Relaxed structures: P63/mmc Hf(10-10) on P-3m1 La2O2S(01-11)

4 cells of Hf(10-10) on 2 of La2O2S(01-11), with [2-423] along [1-213]; the film is strained by +0.2% and −2.0% in the plane and +0.6% along its normal. The learned potential PET-MAD placed the film on the substrate, for up to three pairs of terminations. DFT then relaxed up to 6 Å on each side of the interface, with the rest of the substrate held and the rest of the film rigid, and the same atoms of each slab alone.

The interface (Hf40La24O24S12), relaxed in r2SCAN+rVV10:
100
Lattice="-2.0212 7.7653 0 -8.0848 0 0 0 0 44.8" pbc="T T F"
O -8.088 3.503 6.92
O -4.046 3.503 6.92
S -8.087 0.064 7.503
S -4.045 0.064 7.503
La -6.069 2.421 7.453
La -2.027 2.421 7.453
La -8.087 5.593 7.869
La -4.045 5.593 7.869
O -6.064 4.558 8.62
O -2.022 4.558 8.62
O -6.065 1.907 9.792
O -2.023 1.907 9.792
La -8.088 0.809 10.522
La -4.045 0.809 10.522
S -8.087 6.313 10.731
S -4.045 6.313 10.731
La -6.065 4.046 10.919
La -2.022 4.046 10.919
O -8.085 2.962 11.63
O -4.042 2.962 11.63
O -8.085 0.321 12.911
O -4.042 0.321 12.911
La -8.085 6.994 13.666
La -4.042 6.994 13.666
S -6.064 4.735 13.833
S -2.021 4.735 13.833
La -8.085 2.476 13.999
La -4.042 2.476 13.999
O -6.064 1.384 14.755
O -2.021 1.384 14.755
O -8.085 6.508 16.036
O -4.042 6.508 16.036
La -6.064 5.415 16.791
La -2.021 5.415 16.791
S -8.085 3.157 16.958
S -4.042 3.157 16.958
La -6.064 0.898 17.124
La -2.021 0.898 17.124
O -6.064 7.571 17.88
O -2.021 7.571 17.88
O -6.03 4.959 19.164
O -2.04 4.964 19.164
La -8.089 3.861 19.898
La -4.026 3.852 19.958
S -6.063 1.572 20.062
S -2.007 1.594 20.133
La -6.012 7.134 20.212
La -2.056 7.115 20.226
O -8.073 6.126 20.902
O -4.04 6.049 21.032
O -8.104 3.409 22.172
O -4.037 3.352 22.302
La -6.1 2.263 22.942
La -7.984 5.71 23.205
La -1.938 2.474 23.298
La -4.149 5.43 23.433
S -3.874 0.202 23.749
S -0.096 0.083 23.921
O -1.882 4.802 23.932
O -6.249 4.356 23.959
Hf -6.729 3.849 25.919
Hf -1.647 5.534 25.923
Hf -4.059 7.633 25.995
Hf -4.468 1.716 26.055
Hf -7.292 0.926 26.385
Hf -1.648 2.694 26.996
Hf -4.189 4.724 27.049
Hf -6.895 6.666 26.954
Hf -2.609 6.765 28.602
Hf -3.217 0.792 28.727
Hf -5.789 2.673 28.67
Hf -8.263 4.679 28.726
Hf -5.458 5.643 29.645
Hf -8.547 1.794 29.672
Hf -2.975 3.762 29.657
Hf -7.989 7.592 29.659
Hf -4.47 1.782 31.481
Hf -6.996 3.723 31.481
Hf -9.522 5.665 31.481
Hf -3.964 7.606 31.481
Hf -7.248 0.811 32.408
Hf -1.69 2.753 32.408
Hf -4.217 4.694 32.408
Hf -6.743 6.635 32.408
Hf -3.21 0.812 34.232
Hf -5.736 2.753 34.232
Hf -8.263 4.695 34.232
Hf -2.704 6.636 34.232
Hf -8.515 1.784 35.197
Hf -2.956 3.725 35.197
Hf -5.483 5.667 35.197
Hf -8.009 7.608 35.197
Hf -4.474 1.788 36.976
Hf -7 3.729 36.976
Hf -9.527 5.671 36.976
Hf -3.969 7.612 36.976
Hf -7.25 0.818 37.899
Hf -1.692 2.759 37.899
Hf -4.218 4.701 37.899
Hf -6.745 6.642 37.899

The strained slab of P63/mmc Hf(10-10) alone (Hf40), relaxed in r2SCAN+rVV10:
40
Lattice="-2.0212 7.7653 0 -8.0848 0 0 0 0 25.6" pbc="T T F"
Hf -4.45 1.829 6.892
Hf -6.979 3.772 6.891
Hf -9.503 5.712 6.892
Hf -3.947 7.655 6.891
Hf -7.231 0.858 7.78
Hf -1.673 2.8 7.779
Hf -4.2 4.741 7.78
Hf -6.726 6.682 7.779
Hf -3.189 0.858 9.553
Hf -5.715 2.8 9.553
Hf -8.242 4.741 9.553
Hf -2.683 6.682 9.553
Hf -8.495 1.828 10.512
Hf -2.936 3.77 10.512
Hf -5.463 5.711 10.512
Hf -7.989 7.652 10.512
Hf -4.451 1.828 12.343
Hf -6.978 3.77 12.343
Hf -9.504 5.711 12.343
Hf -3.946 7.652 12.343
Hf -7.23 0.858 13.27
Hf -1.672 2.799 13.27
Hf -4.199 4.74 13.27
Hf -6.725 6.682 13.27
Hf -3.192 0.858 15.094
Hf -5.718 2.8 15.094
Hf -8.245 4.741 15.094
Hf -2.686 6.682 15.094
Hf -8.496 1.83 16.059
Hf -2.938 3.772 16.059
Hf -5.465 5.713 16.059
Hf -7.991 7.654 16.059
Hf -4.456 1.834 17.838
Hf -6.982 3.776 17.838
Hf -9.509 5.717 17.838
Hf -3.95 7.658 17.838
Hf -7.232 0.864 18.761
Hf -1.673 2.805 18.761
Hf -4.2 4.747 18.761
Hf -6.726 6.688 18.761
